Relaxed structures: InAs0.1875P0.8125/In0.5625Ga0.4375Sb on Al0.25Ga0.75Sb(110)

Each layer is strained to the substrate's lattice, and an alloy is one quasirandom cell.

Bulk InAs0.1875P0.8125, strained in its (110) plane (3 As, 16 In and 13 P atoms), relaxed in r2SCAN+rVV10:
32
Lattice="8.6592 0 0 0 12.246 0 0 0 8.2021" pbc="T T T"
As 2.178 4.622 1.011
P 6.478 4.613 1.009
In 4.372 6.148 1.017
In 8.613 6.101 0.987
P 2.18 10.738 1.01
P 6.48 10.738 1.01
In 0 12.185 0.987
In 4.33 12.231 1.016
P 4.339 1.539 3.082
As 8.652 1.549 3.081
In 2.211 3.036 3.115
In 6.45 3.074 3.078
P 4.337 7.687 3.086
As 8.653 7.695 3.085
In 2.21 9.198 3.075
In 6.451 9.207 3.082
P 2.18 4.613 5.144
P 6.48 4.616 5.142
In 4.331 6.109 5.137
P 2.18 10.738 5.141
P 6.48 10.74 5.142
In 4.336 12.222 5.136
In 0 6.063 5.163
In 8.654 12.177 5.162
In 2.17 2.989 7.141
P 4.337 1.543 7.171
P 8.651 1.539 7.17
In 6.487 3.026 7.174
P 4.336 7.692 7.167
P 8.652 7.687 7.166
In 2.171 9.152 7.176
In 6.488 9.16 7.17

A superlattice of the two layers (6 As, 14 Ga, 50 In, 26 P and 32 Sb atoms), relaxed in r2SCAN:
128
Lattice="8.6592 0 0 0 12.246 0 0 0 34.8152" pbc="T T T"
As 2.185 4.533 0.94
P 6.465 4.498 0.939
In 4.383 6.033 1.008
In 8.596 5.968 0.988
P 6.461 10.653 0.958
In 8.642 12.094 0.999
In 4.337 12.155 1.05
P 2.186 10.72 1.068
In 6.45 2.967 3.032
In 6.452 9.088 3.025
P 4.34 1.458 3.095
As 8.643 1.452 3.088
In 2.203 2.932 3.052
P 4.334 7.583 3.064
As 8.652 7.58 3.072
In 2.204 9.084 3.054
P 2.176 4.513 5.091
P 6.479 4.521 5.096
In 4.327 6.009 5.123
P 2.176 10.63 5.122
P 6.478 10.631 5.091
In 4.333 12.117 5.129
In 8.658 5.966 5.157
In 8.651 12.073 5.161
In 2.168 2.894 7.099
In 6.484 2.931 7.135
In 6.485 9.059 7.132
P 4.335 1.446 7.154
P 8.649 1.441 7.161
P 4.334 7.585 7.163
P 8.65 7.586 7.157
In 2.17 9.05 7.159
As 2.175 4.519 9.183
P 6.477 4.509 9.185
In 4.372 6.047 9.227
In 8.609 6.003 9.181
P 2.178 10.643 9.186
P 6.478 10.641 9.175
In 4.329 12.135 9.201
In 8.656 12.091 9.185
In 2.21 9.1 11.244
P 4.338 1.431 11.273
As 8.649 1.432 11.295
In 2.209 2.925 11.283
In 6.449 2.965 11.253
P 4.337 7.591 11.305
As 8.65 7.605 11.272
In 6.448 9.117 11.25
P 2.179 4.531 13.293
P 6.479 4.536 13.299
In 0.002 5.952 13.336
P 2.188 10.623 13.319
P 6.47 10.632 13.328
In 4.33 12.114 13.334
In 4.328 6.002 13.362
In 8.658 12.056 13.388
P 4.33 1.521 15.3
P 8.657 1.524 15.317
In 2.172 2.942 15.299
In 6.485 2.946 15.312
P 8.656 7.589 15.315
In 2.183 8.995 15.315
In 6.478 8.988 15.302
P 4.335 7.523 15.459
In 4.349 0.163 17.449
In 8.634 0.176 17.472
Sb 2.251 4.642 17.537
Ga 4.344 6.211 17.46
In 8.636 6.238 17.474
Sb 2.164 10.727 17.519
Sb 6.49 10.678 17.532
Sb 6.4 4.577 17.63
Sb 8.561 1.707 19.819
Sb 4.334 7.488 19.84
Sb 0.007 7.722 19.84
Sb 4.418 1.54 19.916
Ga 6.424 3.205 19.915
In 2.253 9.31 19.905
In 2.219 3.227 19.951
In 6.419 9.304 19.957
Ga 4.375 0.182 22.19
In 8.623 0.192 22.164
Sb 6.417 4.572 22.193
Ga 4.378 6.192 22.18
In 8.624 6.227 22.166
Sb 2.269 10.903 22.185
Sb 2.252 4.698 22.321
Sb 6.396 10.79 22.329
Sb 4.335 1.676 24.376
Sb 0.007 1.799 24.45
Sb 4.429 7.614 24.45
Sb 8.562 7.812 24.441
Ga 2.218 3.215 24.487
Ga 6.454 3.21 24.479
In 2.229 9.304 24.471
Ga 6.428 9.284 24.495
In 4.364 0.2 26.747
In 8.613 0.176 26.718
Sb 2.268 4.661 26.689
Ga 4.375 6.191 26.71
In 8.628 6.213 26.722
Sb 6.469 10.685 26.714
Sb 6.401 4.557 26.791
Sb 2.176 10.799 26.81
Sb 8.562 1.726 29.034
Sb 4.339 7.483 29.046
In 2.216 3.248 29.126
Ga 6.436 3.218 29.118
Sb 0.012 7.696 29.077
In 2.249 9.292 29.147
In 6.431 9.287 29.149
Sb 4.424 1.577 29.179
Ga 4.384 0.181 31.419
In 8.618 0.211 31.357
Sb 6.427 4.555 31.43
Ga 4.382 6.18 31.365
In 8.623 6.237 31.419
Sb 2.26 10.911 31.419
Sb 2.248 4.676 31.543
Sb 6.412 10.784 31.531
Sb 4.341 1.627 33.63
Sb 4.435 7.688 33.553
Sb 8.653 1.72 33.694
Ga 2.202 3.169 33.721
Sb 8.554 7.817 33.695
In 2.211 9.348 33.744
Ga 6.461 3.203 33.754
Ga 6.444 9.364 33.782
